Relaxed surfaces of Ba6Ti4O15 (P4/nmm)

Miller indices refer to the conventional cell with roughly a = 5.6 Å, c = 22.5 Å. A slab's termination, or an adsorbate's site, needn't be the most stable one. Unless it was free, the lattice is the bulk crystal's, which may come from another functional.

A (213) slab (60 Ba, 150 O and 40 Ti atoms), relaxed in r2SCAN+rVV10 with the first 96 atoms held:
250
Lattice="12.5308 0 0 -2.5062 23.7046 0 0 0 27.7226" pbc="T T F"
O 3.133 3.675 11.847
O 1.257 21.182 11.939
O 7.52 21.18 11.934
O 3.133 23.226 11.915
Ba 9.398 23.176 11.931
O 3.759 16.948 12.033
O 10.024 16.947 12.032
Ba 5.639 19.044 11.992
O -0.627 19.128 11.964
O 0 12.719 12.126
O 6.265 12.719 12.125
Ba 1.88 14.833 12.079
O 8.145 14.775 12.098
Ba 9.398 2.671 12.182
Ba 6.892 6.49 12.226
O 2.51 8.485 12.221
O 8.773 8.484 12.216
Ba 10.651 10.622 12.166
O 4.386 10.665 12.151
O 3.133 2.287 12.311
O 0.627 6.316 12.285
Ti 3.133 21.473 12.501
Ti 8.145 12.998 12.692
Ti -0.627 17.065 12.654
Ti 4.386 8.591 12.845
O 6.892 4.073 13.035
O 9.398 0.044 13.061
O -1.254 21.58 13.13
O 5.008 21.578 13.125
Ba 0.627 23.574 13.119
Ba 0.627 3.688 13.163
O -0.627 15.289 13.248
O 1.254 17.345 13.221
O 7.519 17.345 13.22
O 3.133 19.399 13.194
Ba 9.398 19.442 13.18
O 3.759 13.116 13.313
O 10.025 13.116 13.314
Ba 5.639 15.231 13.267
O 4.386 6.838 13.431
Ba 10.651 6.888 13.415
O -0.001 8.884 13.412
O 6.262 8.882 13.407
O 8.145 10.936 13.382
Ba 1.88 11.02 13.354
O 6.892 2.684 13.499
Ti 6.892 21.741 13.733
Ti 3.133 17.631 13.786
Ti -0.627 13.228 13.937
Ti 8.145 9.118 13.99
O 10.651 4.47 14.223
O 0.627 0.316 14.291
Ba 6.892 0.266 14.308
O 6.892 19.922 14.341
O 2.507 21.975 14.311
O 8.775 21.977 14.316
O -1.253 17.742 14.41
O 5.012 17.742 14.409
Ba 0.627 19.839 14.368
Ba 5.639 11.417 14.543
O -0.627 11.46 14.528
O 1.253 13.514 14.502
O 7.518 13.514 14.502
O 3.133 15.57 14.475
Ba 9.398 15.628 14.456
Ba 4.386 3.466 14.559
Ba 1.88 7.285 14.603
O 3.761 9.279 14.593
O 10.029 9.28 14.598
O 10.651 3.081 14.688
O 8.145 7.111 14.662
Ti -1.88 22.268 14.878
Ti 6.892 17.86 15.03
Ti 3.133 13.793 15.069
Ti -0.627 9.386 15.222
O 4.386 0.838 15.438
O 1.88 4.868 15.412
Ba 10.651 0.664 15.496
Ba 8.145 4.483 15.54
O -0.004 22.373 15.501
O 6.264 22.375 15.506
Ba 0.627 16.025 15.644
O 6.892 16.083 15.625
O 2.506 18.14 15.597
O 8.772 18.14 15.598
O -1.88 20.194 15.571
Ba 4.386 20.236 15.557
Ba 9.398 11.815 15.731
O -1.253 13.911 15.69
O 5.013 13.911 15.69
O -0.627 7.633 15.808
Ba 5.639 7.683 15.792
O 1.249 9.677 15.784
O 7.517 9.678 15.789
O 3.133 11.731 15.759
O 1.88 3.479 15.876
O 0.957 7.462 7.141
Ti 9.838 15.051 7.781
Ba 8.907 0.001 7.941
O -1.095 15.512 8.245
Ti 2.062 6.819 8.294
O 2.867 20.171 8.301
O 3.905 7.41 8.381
O 9.504 13.456 8.374
O 0.536 17.542 8.385
Ba 6.81 17.857 8.446
O 8.947 19.955 8.419
Ba -0.462 9.308 8.473
Ba -1.857 21.926 8.5
O 4.705 22.184 8.518
O 1.381 11.376 8.622
O 7.766 11.513 8.557
Ba 3.195 13.592 8.577
O 5.111 15.679 8.556
O 10.105 7.21 8.722
O 8.764 16.112 8.668
O 4.14 2.618 8.77
Ba 8.222 5.331 8.773
O 1.751 5.123 8.87
Ti 4.382 20.384 9.075
O 4.132 1.196 9.179
O 7.155 7.712 9.217
Ti 0.667 16.024 9.168
Ti 9.31 11.608 9.307
Ti 5.47 7.165 9.402
O 8.133 22.488 9.356
O 8.268 2.876 9.523
O 6.372 20.223 9.463
Ba 1.864 22.431 9.482
O -1.2 11.793 9.64
Ba 6.809 13.913 9.631
O 0.723 13.955 9.558
O 2.523 16.036 9.57
O 4.501 18.232 9.601
Ba -1.795 18.289 9.564
O -0.122 20.48 9.563
Ba 1.926 2.316 9.837
O 1.357 7.686 9.816
O 9.488 9.772 9.774
Ba 3.162 9.904 9.805
O 4.912 11.97 9.761
O 5.714 5.463 9.908
Ba 11.927 5.64 9.906
Ti 8.147 20.649 9.902
O 8.185 1.499 10.031
Ti 0.62 12.156 10.063
Ti 4.376 16.357 10.066
Ti 9.576 7.886 10.31
Ba 1.891 18.714 10.555
O -0.71 22.897 10.632
Ba 5.709 2.637 10.7
O 8.197 18.476 10.719
O 9.982 20.807 10.741
O -0.042 16.492 10.806
O 6.426 16.469 10.795
O 3.801 20.799 10.792
O 11.902 3.358 10.879
O 9.191 6.09 10.941
Ba 6.834 10.218 10.875
O 2.49 12.315 10.927
Ba 10.766 14.317 10.942
O 4.381 14.423 10.873
O 11.317 8.018 11
O 4.983 8.054 10.951
O 0.63 10.051 10.963
O 8.796 12.316 10.955
Ba 5.678 22.816 10.968
Ba 3.064 5.997 11.196
Ti -0.629 20.953 11.291
O 12.002 2.024 11.472
Ti 4.337 12.506 11.472
Ti 8.086 16.853 11.554
Ti 0.662 8.349 11.656
Ti 1.845 22.51 16.066
Ti 6.951 14.006 16.169
O 5.541 5.13 16.25
Ti -1.831 18.352 16.25
Ti 3.135 9.906 16.432
Ba 1.948 1.157 16.526
O 3.72 22.84 16.723
O 8.352 1.064 16.782
O 5.641 3.796 16.844
Ba 9.359 8.043 16.754
O 10.656 16.436 16.849
Ba 4.271 16.542 16.781
O 0.016 18.544 16.796
O 6.241 18.543 16.767
Ba 8.203 20.641 16.847
O 1.876 20.807 16.76
O 10.054 22.805 16.772
O 11.236 10.06 16.931
O 2.548 14.367 16.917
O 8.611 14.39 16.928
Ba 11.834 4.517 17.023
O 5.055 10.052 16.981
O 6.84 12.382 17.003
O 3.216 7.962 17.091
Ba 0.615 12.145 17.168
Ti 5.461 22.972 17.413
O 9.358 5.655 17.692
Ti 10.661 14.501 17.657
Ti 1.886 18.703 17.66
Ba 5.616 1.514 17.817
O 11.83 1.691 17.815
Ti 6.89 10.21 17.821
Ba 3.087 4.838 17.886
Ba -0.655 20.955 17.918
O 5.549 21.086 17.949
O 1.149 23.173 17.906
O 10.125 18.888 17.961
O 10.536 12.627 18.121
Ba 8.228 16.946 18.091
O 3.706 19.065 18.082
O 9.275 4.278 18.2
Ba 0.643 8.428 18.24
O 2.628 10.378 18.16
Ba 4.302 12.57 18.158
O -0.017 14.823 18.152
O 1.783 16.903 18.165
O 8.665 10.635 18.26
Ti 9.567 23.694 18.32
O 6.904 8.371 18.367
Ti 5.727 19.251 18.416
O 0.88 5.958 18.544
O 7.882 23.147 18.506
Ti 10.655 10.475 18.647
Ti 1.84 14.835 18.554
Ba 9.321 1.823 18.95
O 3.261 2.031 18.852
O 0.873 4.536 18.953
O 4.932 23.648 19.001
O 6.273 14.747 19.054
Ba -0.689 17.266 19.146
O 1.125 19.483 19.1
O 10.332 8.675 19.205
Ba 4.363 8.933 19.222
O 9.926 15.18 19.166
O 7.271 19.346 19.166
Ba 2.968 21.551 19.249
O 6.09 10.904 19.303
Ba 8.227 13.002 19.277
O 1.97 13.317 19.337
O 5.533 17.403 19.349
O -1.399 23.448 19.342
Ti 2.95 0.335 19.428
O -0.361 10.688 19.421
O 3.601 15.347 19.478
Ba 8.636 7.153 19.782
Ti 5.199 15.808 19.942
O 1.549 23.396 20.582
